Relaxed structures from a DFT study of these cases:
- the reaction Zr* + F* + Sn(acac)2(g) → Zr(acac)* + SnF(acac)(g) at a top Zr atom (originally bonded to 6 F) on β-ZrF4(100)
- the etch reaction ZrF4(s) + Hacac(g) → ZrF3(acac)(g) + HF(g) of bulk ZrF4 (C2/c)
- the reaction Zr* + 4 F* + Sn(acac)2(g) → Zr vacancy + ZrF3(acac)(g) + SnF(acac)(g) at a top Zr atom (originally bonded to 6 F) on β-ZrF4(100)
- the reaction Zr* + 4 F* → Zr vacancy + ZrF4(g) at a top Zr atom (originally bonded to 6 F) on β-ZrF4(100)
- the reaction Zr* + 4 F* + Hacac(g) → Zr vacancy + ZrF3(acac)(g) + HF(g) at a top Zr atom (originally bonded to 6 F) on β-ZrF4(100)
- the reaction Zr* + F* + Hacac(g) → Zr(acac)* + HF(g) at a top Zr atom (originally bonded to 6 F) on β-ZrF4(100)
- a top Zr atom (originally bonded to 6 F) carrying 1 acac (the surface has 1 F fewer) on β-ZrF4(100)
- the reaction Zr(acac)* + 3 F* → Zr vacancy + ZrF3(acac)(g) at a top Zr atom (originally bonded to 6 F) on β-ZrF4(100)

They can include metastable forms and reference structures, such as a clean host or a free molecule. Learned potentials proposed many of the starting structures, and made any amorphous part.

A slab (C5F127H7O2Zr32), relaxed in r2SCAN+rVV10 with the first 54 atoms held:
173
Lattice="12.5928 0 0 3.1541 12.1914 0 0 0 32.5" pbc="T T F"
F 8.293 0.229 6.013
F 3.203 1.425 6
F 3.574 6.325 6.014
F 11.076 7.521 6
F 10.513 4.226 6.604
F 6.764 6.041 6.618
F 5.794 10.322 6.604
F 14.638 12.137 6.618
F 1.495 4.386 6.896
F 9.369 10.482 6.896
F 5.878 0.895 7.079
F 13.751 6.991 7.079
F 4.005 3.724 7.285
F 11.879 9.819 7.285
Zr 4.113 1.719 7.613
Zr 2.83 5.574 7.57
Zr 11.987 7.815 7.613
Zr 10.704 11.67 7.57
F 10.845 2.102 8.087
F 6.126 8.197 8.088
F 8.74 5.354 8.188
F 4.021 11.45 8.188
F 11.486 5.972 8.32
F 6.767 12.068 8.32
F 4.787 5.819 8.4
F 12.66 11.915 8.4
Zr 11.532 0.152 8.48
Zr 10.416 4.125 8.471
Zr 6.812 6.248 8.48
Zr 5.697 10.221 8.471
F 7.436 0.999 9.049
F 2.662 2.151 9
F 2.717 7.094 9.049
F 10.536 8.247 9.001
F 0.376 1.393 9.327
F 5.309 2.244 9.284
F 8.855 3.015 9.265
F 12.305 3.808 9.312
F 6.688 4.335 9.289
F 8.249 7.488 9.327
F 13.182 8.34 9.285
F 4.135 9.111 9.265
F 7.586 9.904 9.312
F 14.561 10.431 9.289
F 2.225 4.56 9.396
F 10.1 10.656 9.396
F 10.72 0.757 10.428
Zr 7.088 2.545 10.386
Zr 1.327 2.974 10.4
F 10.132 5.055 10.414
F 6.001 6.853 10.428
Zr 2.369 8.641 10.386
Zr 9.201 9.069 10.4
F 5.413 11.15 10.414
F 6.209 0.957 11.449
F 14.086 7.045 11.439
F 9.707 7.285 11.447
F 1.832 1.195 11.452
F 8.641 1.645 11.491
F 3.094 3.343 11.498
F 8.028 4.055 11.458
F 13.396 4.64 11.544
F 3.919 7.737 11.483
F 10.957 9.436 11.501
F 13.492 9.574 11.546
F 3.308 10.153 11.459
F 8.665 10.745 11.536
F 12.282 2.46 11.568
F 5.624 3.47 11.561
F 7.567 8.553 11.564
Zr 9.381 5.388 12.341
Zr 4.662 11.487 12.346
F 12.21 0.098 12.369
Zr 10.609 1.463 12.369
F 10.288 3.483 12.391
F 7.494 6.193 12.366
Zr 5.884 7.561 12.365
F 5.576 9.583 12.372
F 5.094 5.68 12.75
F 12.958 11.783 12.743
F 11.387 5.676 12.775
F 6.665 11.78 12.789
F 2.694 5.183 13.139
F 12.471 7.881 13.129
F 10.559 11.264 13.132
F 4.608 1.786 13.176
Zr 4.3 3.816 13.179
Zr 13.402 5.992 13.155
Zr 12.177 9.913 13.174
Zr 8.681 12.079 13.16
F 1.492 0.658 13.979
F 6.915 1.247 13.976
F 9.299 1.781 13.982
F 2.656 2.85 14.048
F 8.612 4.331 14.02
F 9.385 6.751 13.959
F 2.171 7.36 13.974
F 4.569 7.884 13.961
F 14.087 9.745 14.05
F 8.37 10.127 14.022
F 3.913 10.424 14.006
F 11.807 1.858 14.097
F 6.227 3.646 14.075
F 13.084 4.06 14.05
F 7.082 7.962 14.073
F 10.557 8.929 14.073
F 4.884 0.168 15.109
Zr 7.82 2.713 15.121
F 4.18 4.612 15.117
F 12.723 6.31 15.095
Zr 8.85 8.399 15.124
Zr 3.096 8.833 15.126
F 12.035 10.719 15.109
Zr 0.972 2.321 15.152
F 9.601 3.193 16.088
F 4.884 9.219 16.106
F 8.248 0.952 16.24
F 2.652 1.48 16.212
F 6.052 2.202 16.2
F 8.056 6.755 16.189
F 3.499 7.03 16.19
F 10.452 7.546 16.249
F 13.933 8.321 16.227
F 9.737 10.007 16.247
F 0.292 0.702 16.327
F 1.901 3.905 16.264
F 15.26 10.394 16.394
F 12.182 3.077 16.471
F 7.39 4.21 16.541
F 7.449 9.132 16.461
Zr 12.367 7.221 17.033
Zr 4.501 1.116 17.055
Zr 3.353 5.143 17.051
F 11.479 5.359 17.134
Zr 11.208 11.217 17.058
F 5.406 5.719 17.216
F 6.787 11.44 17.171
F 11.932 9.266 17.337
F 13.235 11.656 17.269
F 4.123 3.22 17.376
F 14.09 6.07 17.429
F 9.373 12.177 17.456
Zr 10.646 3.57 17.922
Zr 7.329 5.744 17.905
Zr 5.997 9.574 17.922
Zr 15.18 11.853 17.943
F 4.502 11.039 18.044
F 11.179 1.541 18.163
F 9.278 5.324 18.211
F 7.049 7.664 18.457
F 9.012 2.863 18.648
F 4.577 8.459 18.597
F 4.254 1.132 18.927
F 3.454 5.264 18.931
F 12.19 7.208 18.914
F 11.261 11.229 18.943
O 14.638 10.281 19.157
F 11.663 3.922 19.48
F 6.831 4.987 19.554
F 6.74 10.153 19.571
O 0.182 0.332 19.731
H 2.527 7.742 19.926
C 2.57 9.819 20.245
H 13.636 8.397 20.596
C 14.724 8.462 20.649
C 3.853 11.863 20.715
H 2.625 0.467 20.922
C 3.494 10.548 20.997
C 1.708 0.405 21.519
H 2.484 8.193 21.64
H 1.372 1.426 21.697
H 3.923 10.078 21.87
H 5.089 12.093 22.455

A slab (C5F127H7O2Zr32), relaxed in r2SCAN+rVV10 with the first 54 atoms held:
173
Lattice="12.5928 0 0 3.1541 12.1914 0 0 0 32.5" pbc="T T F"
F 8.293 0.229 6.013
F 3.203 1.425 6
F 3.574 6.325 6.014
F 11.076 7.521 6
F 10.513 4.226 6.604
F 6.764 6.041 6.618
F 5.794 10.322 6.604
F 14.638 12.137 6.618
F 1.495 4.386 6.896
F 9.369 10.482 6.896
F 5.878 0.895 7.079
F 13.751 6.991 7.079
F 4.005 3.724 7.285
F 11.879 9.819 7.285
Zr 4.113 1.719 7.613
Zr 2.83 5.574 7.57
Zr 11.987 7.815 7.613
Zr 10.704 11.67 7.57
F 10.845 2.102 8.087
F 6.126 8.197 8.088
F 8.74 5.354 8.188
F 4.021 11.45 8.188
F 11.486 5.972 8.32
F 6.767 12.068 8.32
F 4.787 5.819 8.4
F 12.66 11.915 8.4
Zr 11.532 0.152 8.48
Zr 10.416 4.125 8.471
Zr 6.812 6.248 8.48
Zr 5.697 10.221 8.471
F 7.436 0.999 9.049
F 2.662 2.151 9
F 2.717 7.094 9.049
F 10.536 8.247 9.001
F 0.376 1.393 9.327
F 5.309 2.244 9.284
F 8.855 3.015 9.265
F 12.305 3.808 9.312
F 6.688 4.335 9.289
F 8.249 7.488 9.327
F 13.182 8.34 9.285
F 4.135 9.111 9.265
F 7.586 9.904 9.312
F 14.561 10.431 9.289
F 2.225 4.56 9.396
F 10.1 10.656 9.396
F 10.72 0.757 10.428
Zr 7.088 2.545 10.386
Zr 1.327 2.974 10.4
F 10.132 5.055 10.414
F 6.001 6.853 10.428
Zr 2.369 8.641 10.386
Zr 9.201 9.069 10.4
F 5.413 11.15 10.414
F 6.215 0.954 11.442
F 1.831 1.196 11.438
F 14.073 7.055 11.442
F 9.705 7.283 11.45
F 8.64 1.647 11.508
F 3.089 3.343 11.51
F 8.028 4.051 11.472
F 13.397 4.648 11.536
F 3.917 7.731 11.48
F 10.971 9.434 11.48
F 3.31 10.145 11.464
F 8.671 10.738 11.538
F 12.277 2.464 11.558
F 5.624 3.477 11.554
F 7.565 8.552 11.564
F 13.495 9.577 11.552
Zr 9.382 5.387 12.349
Zr 4.663 11.488 12.341
F 12.212 0.095 12.356
Zr 10.61 1.464 12.371
F 10.289 3.486 12.393
F 7.492 6.188 12.372
Zr 5.881 7.563 12.364
F 5.573 9.584 12.375
F 5.099 5.683 12.752
F 11.391 5.682 12.781
F 6.671 11.785 12.758
F 12.959 11.793 12.772
F 4.617 1.789 13.15
F 2.7 5.186 13.137
F 10.56 11.271 13.117
Zr 4.308 3.821 13.179
Zr 13.409 5.99 13.155
F 12.473 7.885 13.171
Zr 12.17 9.91 13.166
Zr 8.679 12.083 13.154
F 1.524 0.677 13.942
F 6.922 1.241 13.982
F 9.325 1.808 14.03
F 13.104 4.045 14.018
F 9.371 6.737 13.96
F 2.174 7.369 13.97
F 4.563 7.89 13.96
F 10.497 8.928 13.996
F 8.345 10.157 14.037
F 3.92 10.444 14.022
F 11.816 1.863 14.062
F 2.701 2.856 14.087
F 6.231 3.63 14.073
F 8.645 4.312 14.067
F 7.077 7.972 14.068
F 14.103 9.767 14.054
F 4.846 0.197 15.093
Zr 0.979 2.313 15.138
Zr 7.813 2.703 15.136
F 4.196 4.65 15.114
F 12.756 6.274 15.105
Zr 8.84 8.409 15.114
Zr 3.093 8.845 15.128
F 12.005 10.642 15.1
F 4.898 9.22 16.096
F 0.251 0.66 16.196
F 8.248 0.906 16.233
F 2.608 1.483 16.245
F 6.075 2.171 16.222
F 8.063 6.767 16.18
F 3.468 7.044 16.196
F 10.478 7.538 16.186
F 13.892 8.34 16.205
F 9.744 9.978 16.24
F 9.481 3.157 16.338
F 1.884 3.931 16.253
F 12.172 3.049 16.421
F 7.297 4.25 16.484
F 7.445 9.141 16.467
F 2.713 10.338 16.496
Zr 4.484 1.102 17.046
Zr 3.342 5.142 17.043
Zr 12.359 7.218 17.02
F 11.479 5.344 17.103
Zr 11.216 11.193 17.068
F 6.715 11.457 17.166
F 13.252 11.5 17.19
F 4.129 3.212 17.313
F 5.366 5.759 17.269
F 11.89 9.233 17.409
F 9.34 12.135 17.432
F 14.085 6.09 17.46
F 10.874 1.486 17.921
Zr 7.318 5.75 17.881
Zr 5.977 9.56 17.93
Zr 15.187 11.921 17.921
Zr 10.752 3.57 17.978
F 9.258 5.249 18.126
F 4.462 10.983 18.184
F 7.082 7.652 18.469
F 4.609 8.391 18.59
F 4.259 1.152 18.922
F 3.384 5.126 18.932
F 12.11 7.139 18.897
F 11.278 11.321 18.943
O 0.495 1.152 19.036
O 12.289 3.782 19.236
F 9.564 3.11 19.39
F 6.866 4.882 19.489
F 6.832 10.124 19.531
F 14.634 11.019 19.491
C 1.138 1.382 20.116
H 13.822 5.807 20.142
C 13.162 3.806 20.194
H 5.799 12.102 20.299
C 1.265 2.686 20.62
C 1.757 0.242 20.844
C 13.361 5.121 20.856
H 4.216 11.593 20.871
H 12.395 5.553 21.122
H 1.918 2.82 21.47
H 1.405 5.039 21.732
H 2.054 0.521 21.851

A slab (C5F127H7O2Zr32), relaxed in r2SCAN+rVV10 with the first 54 atoms held:
173
Lattice="12.5928 0 0 3.1541 12.1914 0 0 0 32.5" pbc="T T F"
F 8.293 0.229 6.013
F 3.203 1.425 6
F 3.574 6.325 6.014
F 11.076 7.521 6
F 10.513 4.226 6.604
F 6.764 6.041 6.618
F 5.794 10.322 6.604
F 14.638 12.137 6.618
F 1.495 4.386 6.896
F 9.369 10.482 6.896
F 5.878 0.895 7.079
F 13.751 6.991 7.079
F 4.005 3.724 7.285
F 11.879 9.819 7.285
Zr 4.113 1.719 7.613
Zr 2.83 5.574 7.57
Zr 11.987 7.815 7.613
Zr 10.704 11.67 7.57
F 10.845 2.102 8.087
F 6.126 8.197 8.088
F 8.74 5.354 8.188
F 4.021 11.45 8.188
F 11.486 5.972 8.32
F 6.767 12.068 8.32
F 4.787 5.819 8.4
F 12.66 11.915 8.4
Zr 11.532 0.152 8.48
Zr 10.416 4.125 8.471
Zr 6.812 6.248 8.48
Zr 5.697 10.221 8.471
F 7.436 0.999 9.049
F 2.662 2.151 9
F 2.717 7.094 9.049
F 10.536 8.247 9.001
F 0.376 1.393 9.327
F 5.309 2.244 9.284
F 8.855 3.015 9.265
F 12.305 3.808 9.312
F 6.688 4.335 9.289
F 8.249 7.488 9.327
F 13.182 8.34 9.285
F 4.135 9.111 9.265
F 7.586 9.904 9.312
F 14.561 10.431 9.289
F 2.225 4.56 9.396
F 10.1 10.656 9.396
F 10.72 0.757 10.428
Zr 7.088 2.545 10.386
Zr 1.327 2.974 10.4
F 10.132 5.055 10.414
F 6.001 6.853 10.428
Zr 2.369 8.641 10.386
Zr 9.201 9.069 10.4
F 5.413 11.15 10.414
F 1.832 1.195 11.441
F 14.084 7.046 11.436
F 6.218 0.96 11.463
F 8.642 1.647 11.489
F 3.093 3.345 11.503
F 8.027 4.057 11.456
F 13.4 4.643 11.542
F 9.701 7.285 11.45
F 3.92 7.737 11.485
F 10.962 9.429 11.497
F 3.308 10.153 11.461
F 8.665 10.744 11.536
F 12.278 2.463 11.563
F 5.622 3.476 11.557
F 7.561 8.558 11.561
F 13.497 9.57 11.557
Zr 9.379 5.387 12.346
Zr 4.66 11.49 12.344
F 12.208 0.1 12.368
Zr 10.607 1.464 12.367
F 10.286 3.485 12.396
F 7.493 6.196 12.367
Zr 5.886 7.564 12.365
F 5.57 9.587 12.381
F 12.96 11.78 12.745
F 5.1 5.682 12.759
F 11.39 5.681 12.772
F 6.665 11.78 12.773
F 2.697 5.186 13.148
F 12.476 7.883 13.142
F 10.559 11.258 13.116
F 4.616 1.784 13.17
Zr 4.307 3.817 13.177
Zr 13.406 5.997 13.152
Zr 12.174 9.912 13.178
Zr 8.675 12.071 13.163
F 1.502 0.68 13.949
F 6.904 1.199 14.031
F 9.281 1.769 13.978
F 13.079 4.058 14.03
F 8.598 4.32 14.018
F 9.381 6.742 13.966
F 2.178 7.373 13.966
F 4.574 7.891 13.967
F 8.376 10.133 14.035
F 3.905 10.439 14.02
F 11.796 1.878 14.082
F 2.672 2.856 14.05
F 6.232 3.614 14.072
F 7.087 7.973 14.071
F 10.549 8.922 14.068
F 14.086 9.757 14.074
F 4.814 0.162 15.103
Zr 0.974 2.339 15.133
Zr 7.816 2.697 15.13
F 4.204 4.615 15.117
F 12.741 6.296 15.095
Zr 8.848 8.393 15.138
Zr 3.101 8.834 15.131
F 12.023 10.72 15.112
F 9.617 3.201 16.058
F 4.886 9.242 16.111
F 0.237 0.662 16.189
F 2.603 1.485 16.218
F 6.054 2.178 16.215
F 1.903 3.94 16.225
F 8.035 6.755 16.184
F 3.509 7.03 16.185
F 10.459 7.513 16.242
F 13.926 8.317 16.224
F 8.29 0.949 16.285
F 9.758 9.969 16.257
F 12.211 3.048 16.496
F 7.399 4.201 16.54
F 7.449 9.154 16.474
F 2.685 10.348 16.478
Zr 4.472 1.095 17.042
Zr 3.361 5.139 17.047
Zr 12.372 7.207 17.038
F 11.513 5.327 17.129
Zr 11.215 11.204 17.071
F 5.411 5.698 17.249
F 6.661 11.463 17.216
F 4.101 3.189 17.342
F 13.264 11.511 17.32
F 14.108 6.075 17.435
F 11.918 9.24 17.37
F 9.347 12.129 17.389
Zr 10.617 3.575 17.893
Zr 7.345 5.731 17.917
Zr 15.232 11.941 17.878
F 10.972 1.514 18.02
Zr 5.985 9.528 17.955
F 9.314 5.374 18.182
F 4.387 10.87 18.25
F 7.118 7.648 18.466
F 8.947 2.961 18.635
F 4.638 8.304 18.566
O 0.744 1.122 18.899
F 4.371 1.132 18.928
F 3.427 5.15 18.931
F 12.193 7.167 18.914
F 11.228 11.255 18.956
F 11.668 3.79 19.465
F 6.871 4.988 19.578
F 6.779 10.098 19.575
O 14.709 11.485 19.76
H 1.525 3.427 19.885
C 0.821 1.455 20.13
H 2.787 2.23 20.149
C 1.785 2.536 20.46
C 14.934 11.981 20.943
C 12.653 0.84 21.146
H 1.785 2.782 21.518
H 13.121 11.358 21.823
C 14.19 11.325 22.047
H 14.469 10.27 22.086
H 12.788 1.195 22.156
H 14.386 11.793 23.008

A slab (C5F127H7O2Zr32), relaxed in r2SCAN+rVV10 with the first 54 atoms held:
173
Lattice="12.5928 0 0 3.1541 12.1914 0 0 0 32.5" pbc="T T F"
F 8.293 0.229 6.013
F 3.203 1.425 6
F 3.574 6.325 6.014
F 11.076 7.521 6
F 10.513 4.226 6.604
F 6.764 6.041 6.618
F 5.794 10.322 6.604
F 14.638 12.137 6.618
F 1.495 4.386 6.896
F 9.369 10.482 6.896
F 5.878 0.895 7.079
F 13.751 6.991 7.079
F 4.005 3.724 7.285
F 11.879 9.819 7.285
Zr 4.113 1.719 7.613
Zr 2.83 5.574 7.57
Zr 11.987 7.815 7.613
Zr 10.704 11.67 7.57
F 10.845 2.102 8.087
F 6.126 8.197 8.088
F 8.74 5.354 8.188
F 4.021 11.45 8.188
F 11.486 5.972 8.32
F 6.767 12.068 8.32
F 4.787 5.819 8.4
F 12.66 11.915 8.4
Zr 11.532 0.152 8.48
Zr 10.416 4.125 8.471
Zr 6.812 6.248 8.48
Zr 5.697 10.221 8.471
F 7.436 0.999 9.049
F 2.662 2.151 9
F 2.717 7.094 9.049
F 10.536 8.247 9.001
F 0.376 1.393 9.327
F 5.309 2.244 9.284
F 8.855 3.015 9.265
F 12.305 3.808 9.312
F 6.688 4.335 9.289
F 8.249 7.488 9.327
F 13.182 8.34 9.285
F 4.135 9.111 9.265
F 7.586 9.904 9.312
F 14.561 10.431 9.289
F 2.225 4.56 9.396
F 10.1 10.656 9.396
F 10.72 0.757 10.428
Zr 7.088 2.545 10.386
Zr 1.327 2.974 10.4
F 10.132 5.055 10.414
F 6.001 6.853 10.428
Zr 2.369 8.641 10.386
Zr 9.201 9.069 10.4
F 5.413 11.15 10.414
F 1.832 1.194 11.441
F 14.084 7.046 11.435
F 9.701 7.285 11.45
F 6.219 0.961 11.464
F 8.643 1.647 11.489
F 3.092 3.344 11.502
F 8.027 4.056 11.458
F 13.4 4.644 11.542
F 3.92 7.737 11.485
F 10.962 9.428 11.497
F 3.308 10.153 11.46
F 8.665 10.744 11.536
F 12.279 2.463 11.563
F 5.621 3.476 11.556
F 7.561 8.558 11.561
F 13.496 9.571 11.556
Zr 9.379 5.386 12.346
Zr 4.66 11.49 12.343
F 12.208 0.1 12.368
Zr 10.607 1.463 12.367
F 10.286 3.485 12.396
F 7.494 6.196 12.367
Zr 5.886 7.564 12.365
F 5.57 9.587 12.38
F 12.96 11.781 12.746
F 5.101 5.682 12.758
F 11.39 5.681 12.772
F 6.665 11.78 12.773
F 2.698 5.186 13.147
F 12.475 7.883 13.141
F 10.559 11.257 13.112
F 4.617 1.784 13.17
Zr 4.307 3.817 13.177
Zr 13.406 5.997 13.151
Zr 12.173 9.912 13.176
Zr 8.674 12.071 13.165
F 1.502 0.68 13.95
F 6.905 1.196 14.035
F 9.282 1.771 13.98
F 13.081 4.058 14.028
F 8.601 4.32 14.022
F 9.382 6.742 13.966
F 2.178 7.373 13.963
F 4.575 7.891 13.966
F 8.377 10.134 14.035
F 3.905 10.438 14.019
F 11.796 1.878 14.082
F 2.674 2.855 14.05
F 6.235 3.613 14.071
F 7.087 7.973 14.07
F 10.55 8.922 14.069
F 14.085 9.757 14.073
F 4.812 0.162 15.105
Zr 0.974 2.339 15.133
Zr 7.815 2.697 15.133
F 4.207 4.616 15.116
F 12.742 6.297 15.095
Zr 8.848 8.392 15.138
Zr 3.101 8.834 15.129
F 12.02 10.721 15.111
F 9.612 3.199 16.07
F 4.886 9.243 16.111
F 0.239 0.663 16.191
F 2.602 1.486 16.22
F 6.053 2.177 16.215
F 1.904 3.942 16.223
F 8.033 6.754 16.181
F 3.51 7.03 16.181
F 10.458 7.512 16.243
F 13.927 8.318 16.224
F 8.288 0.95 16.288
F 9.756 9.968 16.257
F 12.212 3.051 16.491
F 7.397 4.198 16.546
F 7.447 9.155 16.472
F 2.684 10.348 16.473
Zr 4.47 1.096 17.044
Zr 3.362 5.14 17.046
Zr 12.373 7.208 17.038
F 11.515 5.328 17.132
Zr 11.214 11.204 17.07
F 6.654 11.463 17.218
F 4.101 3.19 17.34
F 5.411 5.7 17.253
F 13.262 11.51 17.311
F 14.11 6.078 17.435
F 11.918 9.241 17.369
F 9.344 12.128 17.391
Zr 10.624 3.574 17.9
Zr 7.346 5.733 17.918
Zr 15.23 11.937 17.876
F 10.975 1.513 18.01
Zr 5.986 9.526 17.955
F 9.314 5.371 18.181
F 4.377 10.857 18.256
F 7.13 7.652 18.468
F 4.647 8.289 18.56
F 8.966 2.96 18.667
O 0.741 1.109 18.906
F 4.364 1.134 18.929
F 3.424 5.147 18.931
F 12.193 7.17 18.914
F 11.232 11.26 18.955
F 11.699 3.781 19.456
F 6.876 4.991 19.58
F 6.78 10.099 19.574
H 1.702 3.334 19.778
O 14.679 11.489 19.752
C 0.795 1.454 20.134
H 2.789 2.085 20.367
C 1.785 2.504 20.481
C 14.868 12.012 20.93
C 12.59 0.866 21.139
H 1.659 2.872 21.495
H 13.011 11.476 21.768
C 14.072 11.395 22.02
H 12.696 1.243 22.144
H 14.3 10.329 22.072
H 14.262 11.863 22.982
